Relaxed structures from a DFT study of Al on Hf's site next to F on O's site in HfO2 (P21/c)

They can include metastable forms and reference structures, such as a clean host or a free molecule. Learned potentials proposed many of the starting structures, and made any amorphous part.

A periodic cell (AlFHf47O95), relaxed in HSE06:
144
Lattice="-4.2463 10.3485 -5.2284 4.2463 10.3485 5.2284 11.134 -5.1742 -5.2284" pbc="T T T"
Hf 7.737 7.564 -8.998
O 6.158 6.598 -8.129
O 6.714 9.106 -7.735
O 6.674 4.08 -7.578
O 3.418 6.853 -7.06
O 8.521 1.706 -7.042
F 8.506 6.832 -7.026
Hf 5.17 7.9 -6.776
Hf -0.011 7.979 -6.755
Hf 5.132 2.832 -6.745
Hf 7.332 0.217 -6.31
Hf 2.217 5.39 -6.314
Hf 2.238 10.532 -6.303
Hf 7.343 10.554 -6.322
O 9.047 -0.881 -6.022
O 3.907 4.261 -5.991
O 8.978 4.277 -6.003
Al 7.314 5.063 -5.981
O 3.941 9.432 -6.015
O 9.045 9.423 -6.007
O -1.204 9.46 -6.007
O 5.859 6.361 -5.453
O 10.918 -3.842 -5.406
O 10.887 6.512 -5.352
O 5.767 1.328 -5.335
O 10.896 1.338 -5.343
O 0.646 6.503 -5.342
O 0.654 11.67 -5.336
O 5.787 11.657 -5.344
O 10.892 11.682 -5.341
O 6.277 3.814 -5.062
O 1.115 9.014 -5.107
O 6.249 8.956 -5.127
O 8.071 5.993 -4.492
O 8.089 0.886 -4.434
O 2.975 6.074 -4.444
O -2.167 11.247 -4.424
O 2.973 11.217 -4.425
O 8.095 11.218 -4.434
Hf 4.687 10.107 -4.151
Hf 9.788 -0.215 -4.132
Hf 4.673 4.962 -4.146
Hf 9.791 4.95 -4.143
Hf -0.46 10.141 -4.138
Hf 9.8 10.135 -4.134
Hf 9.822 15.352 -4.089
Hf 6.928 7.492 -3.756
Hf 6.904 2.345 -3.667
Hf 12.021 2.372 -3.698
Hf 1.769 7.548 -3.695
Hf 12.022 7.54 -3.701
Hf 1.787 12.708 -3.708
Hf 6.921 12.718 -3.693
Hf 12.031 12.742 -3.68
O 8.591 -1.673 -3.393
O 3.486 3.474 -3.392
O 8.613 3.463 -3.38
O 3.477 8.648 -3.396
O 8.623 8.614 -3.426
O -1.643 8.653 -3.394
O -1.656 13.803 -3.355
O 3.484 13.821 -3.404
O 8.646 13.822 -3.397
O 5.337 6.439 -2.769
O 5.332 1.243 -2.717
O 10.455 1.259 -2.727
O 0.199 6.438 -2.728
O 10.454 6.427 -2.738
O 0.19 11.617 -2.723
O 5.337 11.608 -2.738
O 10.46 11.635 -2.727
O 5.33 16.78 -2.726
O 5.801 -1.266 -2.495
O 0.672 3.925 -2.505
O 5.797 3.914 -2.477
O 10.939 3.909 -2.49
O 0.671 9.1 -2.493
O 5.81 9.088 -2.509
O 10.922 9.103 -2.503
O 0.677 14.265 -2.479
O 5.809 14.266 -2.498
O 7.658 6.848 -1.851
O 2.524 1.693 -1.828
O 7.659 1.687 -1.801
O 12.779 1.69 -1.821
O 2.532 6.866 -1.825
O 12.77 6.88 -1.831
O 7.663 12.049 -1.828
O 2.516 12.055 -1.818
O 2.524 17.232 -1.825
Hf -0.902 2.808 -1.549
Hf 4.232 2.795 -1.517
Hf 9.368 2.796 -1.514
Hf -0.927 8.005 -1.512
Hf 4.245 7.979 -1.537
Hf 9.354 7.966 -1.533
Hf -0.834 13.181 -1.514
Hf 4.235 13.152 -1.528
Hf 1.338 0.213 -1.095
Hf 1.327 5.403 -1.093
Hf 6.465 5.383 -1.088
Hf 11.597 5.383 -1.08
Hf 1.336 10.561 -1.089
Hf 6.465 10.566 -1.104
Hf 1.341 15.761 -1.083
O 3.023 4.267 -0.769
O 8.168 4.279 -0.778
O 13.308 4.298 -0.778
O 3.04 9.457 -0.791
O 8.168 9.452 -0.799
O 3.044 14.65 -0.792
O 4.889 6.494 -0.129
O 10.013 6.499 -0.119
O 4.891 11.675 -0.13
O 0.224 3.843 0.102
O 5.353 3.839 0.133
O 10.495 3.835 0.122
O 0.212 9.027 0.113
O 5.361 9.014 0.116
O 10.487 9.016 0.114
O 0.243 14.197 0.11
O 5.358 14.193 0.117
O 0.234 19.38 0.164
O 2.075 6.053 0.794
O 7.213 6.063 0.788
O 12.328 6.058 0.789
O 2.074 11.227 0.792
O 7.211 11.233 0.782
O 2.076 16.434 0.797
Hf 3.775 4.947 1.094
Hf 8.926 4.96 1.089
Hf 3.791 10.129 1.085
Hf 8.917 10.131 1.084
Hf 3.792 15.317 1.087
Hf 6.017 7.542 1.523
Hf 11.155 7.55 1.531
Hf 6.026 12.719 1.518
O 2.599 8.645 1.828
O 7.723 8.651 1.827
O 2.594 13.826 1.811
O 4.451 6.425 2.495
O 4.454 11.607 2.471
O 4.915 9.087 2.744
Hf 3.34 7.987 3.72

A periodic cell (AlFHf47O95), relaxed in DD-r2SCAN (22% exact exchange):
144
Lattice="-4.2408 10.328 -5.2028 4.2408 10.328 5.2028 11.0645 -5.164 -5.2028" pbc="T T T"
Hf 7.67 7.55 -8.952
O 6.1 6.58 -8.08
O 6.663 9.089 -7.7
O 6.63 4.071 -7.554
O 8.443 1.726 -6.989
F 8.425 6.826 -6.972
O 3.367 6.861 -7.008
Hf 5.09 2.826 -6.711
Hf 5.123 7.886 -6.74
Hf -0.03 7.962 -6.72
Hf 7.276 0.216 -6.279
Hf 2.184 5.378 -6.283
Hf 2.206 10.512 -6.273
Hf 7.284 10.531 -6.29
O 8.998 -0.858 -6.01
O 3.882 4.273 -5.979
O 8.93 4.293 -5.991
Al 7.27 5.065 -5.962
O 3.916 9.436 -6.002
O 8.99 9.418 -5.99
O -1.203 9.463 -5.995
O 10.841 -3.833 -5.373
O 5.813 6.355 -5.424
O 5.716 1.331 -5.304
O 10.819 1.34 -5.312
O 0.619 6.494 -5.31
O 10.81 6.503 -5.32
O 5.735 11.64 -5.312
O 0.628 11.652 -5.305
O 10.813 11.662 -5.309
O 6.208 8.941 -5.105
O 1.1 8.997 -5.086
O 6.241 3.811 -5.048
O 8.009 5.971 -4.455
O 8.022 0.868 -4.395
O 2.935 6.046 -4.406
O -2.183 11.21 -4.387
O 2.931 11.179 -4.386
O 8.027 11.179 -4.394
Hf 9.729 -0.209 -4.112
Hf 9.732 4.947 -4.122
Hf 4.642 4.957 -4.129
Hf -0.47 10.126 -4.118
Hf 4.653 10.094 -4.129
Hf 9.741 10.12 -4.112
Hf 9.764 15.326 -4.071
Hf 6.857 2.349 -3.652
Hf 11.949 2.373 -3.68
Hf 1.747 7.538 -3.677
Hf 6.881 7.485 -3.736
Hf 11.95 7.53 -3.682
Hf 1.763 12.688 -3.689
Hf 6.875 12.699 -3.674
Hf 11.955 12.726 -3.659
O 8.55 -1.685 -3.393
O 8.573 3.441 -3.381
O 3.472 3.452 -3.394
O -1.632 8.619 -3.394
O 3.463 8.615 -3.396
O 8.583 8.583 -3.422
O 3.468 13.777 -3.403
O 8.607 13.778 -3.398
O -1.65 13.759 -3.349
O 5.296 6.427 -2.751
O 5.29 1.242 -2.7
O 10.388 1.255 -2.708
O 0.182 6.426 -2.709
O 10.388 6.413 -2.718
O 0.173 11.593 -2.704
O 5.296 11.585 -2.719
O 10.393 11.609 -2.707
O 5.288 16.747 -2.707
O 5.77 -1.258 -2.487
O 0.667 3.921 -2.497
O 5.768 3.911 -2.472
O 10.883 3.905 -2.482
O 0.666 9.086 -2.485
O 5.782 9.074 -2.502
O 10.867 9.088 -2.494
O 0.668 14.238 -2.471
O 5.779 14.241 -2.49
O 2.492 1.711 -1.803
O 7.601 1.707 -1.776
O 12.697 1.705 -1.795
O 2.5 6.873 -1.799
O 7.601 6.856 -1.824
O 12.688 6.888 -1.804
O 7.607 12.047 -1.802
O 2.483 12.053 -1.792
O 2.49 17.219 -1.798
Hf -0.901 2.801 -1.541
Hf 4.208 2.789 -1.511
Hf 9.318 2.79 -1.506
Hf 9.304 7.949 -1.523
Hf -0.926 7.988 -1.504
Hf 4.221 7.961 -1.529
Hf 4.21 13.125 -1.52
Hf -0.837 13.151 -1.505
Hf 1.325 0.211 -1.091
Hf 1.314 5.39 -1.087
Hf 6.427 5.372 -1.082
Hf 11.535 5.371 -1.075
Hf 1.324 10.538 -1.083
Hf 6.428 10.544 -1.098
Hf 1.327 15.729 -1.076
O 3.017 4.277 -0.78
O 8.138 4.291 -0.791
O 13.253 4.31 -0.792
O 3.036 9.459 -0.804
O 8.139 9.455 -0.81
O 3.038 14.642 -0.804
O 4.856 6.484 -0.122
O 9.957 6.49 -0.113
O 4.859 11.656 -0.123
O 0.227 3.834 0.097
O 5.333 3.832 0.128
O 10.449 3.829 0.117
O 0.218 9.009 0.108
O 5.341 8.996 0.11
O 10.442 8.999 0.109
O 0.246 14.168 0.105
O 5.336 14.166 0.112
O 0.239 19.341 0.153
O 2.051 6.023 0.808
O 7.165 6.034 0.802
O 12.257 6.029 0.803
O 2.051 11.187 0.805
O 7.163 11.194 0.796
O 2.052 16.385 0.811
Hf 3.759 4.941 1.09
Hf 8.885 4.955 1.085
Hf 3.777 10.114 1.08
Hf 8.877 10.117 1.08
Hf 3.775 15.293 1.083
Hf 5.989 7.532 1.516
Hf 11.103 7.54 1.524
Hf 5.999 12.7 1.51
O 2.604 8.61 1.802
O 7.702 8.617 1.801
O 2.599 13.782 1.785
O 4.428 6.412 2.489
O 4.432 11.585 2.465
O 4.904 9.073 2.724
Hf 3.335 7.969 3.701

A periodic cell (AlFHf47O95), relaxed in r2SCAN:
144
Lattice="-4.2421 10.3633 -5.2226 4.2421 10.3633 5.2226 11.0983 -5.1817 -5.2226" pbc="T T T"
Hf 7.699 7.571 -8.988
O 6.123 6.603 -8.112
O 6.694 9.12 -7.727
O 6.657 4.09 -7.582
O 8.475 1.733 -7.013
F 8.453 6.844 -6.996
O 3.387 6.886 -7.031
Hf 5.148 7.917 -6.764
Hf 5.114 2.841 -6.736
Hf -0.018 7.994 -6.744
Hf 7.3 0.223 -6.305
Hf 2.198 5.402 -6.309
Hf 2.22 10.553 -6.299
Hf 7.309 10.572 -6.315
O 9.027 -0.86 -6.036
O 3.899 4.289 -6.004
O 8.964 4.309 -6.014
Al 7.297 5.09 -5.988
O 9.018 9.45 -6.015
O -1.198 9.495 -6.02
O 3.933 9.469 -6.028
O 10.87 -3.846 -5.396
O 5.836 6.377 -5.448
O 5.734 1.337 -5.326
O 10.85 1.345 -5.335
O 0.626 6.517 -5.333
O 10.841 6.526 -5.342
O 0.634 11.692 -5.328
O 5.754 11.68 -5.334
O 10.844 11.702 -5.332
O 6.267 3.825 -5.066
O 1.114 9.027 -5.103
O 6.232 8.97 -5.122
O 8.04 5.993 -4.468
O 8.05 0.871 -4.41
O 2.95 6.067 -4.42
O -2.18 11.247 -4.401
O 2.946 11.217 -4.4
O 8.054 11.216 -4.409
Hf 9.759 -0.215 -4.126
Hf 4.66 4.969 -4.142
Hf 9.766 4.958 -4.134
Hf 4.671 10.123 -4.143
Hf 9.771 10.149 -4.126
Hf -0.463 10.156 -4.131
Hf 9.794 15.374 -4.084
Hf 6.902 7.506 -3.752
Hf 6.876 2.353 -3.668
Hf 11.981 2.375 -3.696
Hf 1.755 7.559 -3.693
Hf 11.982 7.551 -3.698
Hf 1.772 12.726 -3.705
Hf 6.895 12.737 -3.69
Hf 11.987 12.763 -3.676
O 8.573 -1.691 -3.409
O 3.484 3.463 -3.409
O 8.597 3.453 -3.396
O -1.633 8.65 -3.409
O 3.474 8.644 -3.411
O 8.607 8.613 -3.437
O -1.651 13.806 -3.363
O 3.48 13.824 -3.419
O 8.63 13.825 -3.413
O 5.309 6.449 -2.765
O 5.304 1.246 -2.712
O 10.413 1.258 -2.721
O 0.183 6.447 -2.722
O 10.414 6.435 -2.729
O 0.174 11.632 -2.716
O 5.309 11.625 -2.732
O 10.418 11.649 -2.72
O 5.301 16.804 -2.72
O 5.791 -1.262 -2.494
O 0.676 3.935 -2.504
O 5.788 3.926 -2.479
O 10.916 3.918 -2.489
O 0.675 9.117 -2.492
O 5.802 9.106 -2.509
O 10.9 9.12 -2.501
O 0.677 14.287 -2.478
O 5.799 14.291 -2.497
O 2.502 1.717 -1.808
O 7.622 1.713 -1.781
O 12.731 1.71 -1.799
O 2.511 6.897 -1.803
O 7.622 6.881 -1.827
O 12.722 6.911 -1.808
O 2.494 12.094 -1.797
O 7.628 12.088 -1.807
O 2.501 17.279 -1.803
Hf -0.899 2.817 -1.545
Hf 4.222 2.803 -1.514
Hf 9.343 2.805 -1.51
Hf -0.923 8.021 -1.508
Hf 4.235 7.994 -1.533
Hf 9.33 7.982 -1.527
Hf -0.835 13.2 -1.509
Hf 4.224 13.175 -1.524
Hf 1.328 0.217 -1.097
Hf 1.318 5.414 -1.093
Hf 6.442 5.396 -1.088
Hf 11.561 5.395 -1.08
Hf 1.328 10.579 -1.089
Hf 6.443 10.586 -1.104
Hf 1.331 15.787 -1.082
O 3.023 4.292 -0.785
O 8.157 4.307 -0.796
O 13.282 4.324 -0.798
O 3.043 9.492 -0.81
O 8.157 9.488 -0.816
O 3.045 14.692 -0.81
O 4.864 6.507 -0.126
O 9.976 6.514 -0.115
O 4.867 11.697 -0.126
O 0.231 3.846 0.099
O 5.348 3.844 0.131
O 10.476 3.841 0.12
O 0.224 9.039 0.112
O 5.356 9.026 0.113
O 10.469 9.03 0.112
O 0.251 14.216 0.108
O 5.352 14.214 0.115
O 0.242 19.406 0.156
O 2.057 6.043 0.814
O 12.285 6.049 0.809
O 7.181 6.054 0.808
O 2.057 11.225 0.811
O 7.18 11.232 0.801
O 2.058 16.441 0.816
Hf 3.767 4.952 1.096
Hf 8.906 4.967 1.091
Hf 3.786 10.144 1.086
Hf 8.897 10.147 1.086
Hf 3.784 15.34 1.089
Hf 5.998 7.553 1.519
Hf 11.123 7.561 1.528
Hf 6.008 12.738 1.514
O 2.605 8.638 1.806
O 7.715 8.646 1.806
O 2.6 13.829 1.79
O 4.432 6.432 2.495
O 4.435 11.624 2.472
O 4.914 9.104 2.737
Hf 3.339 8.001 3.717
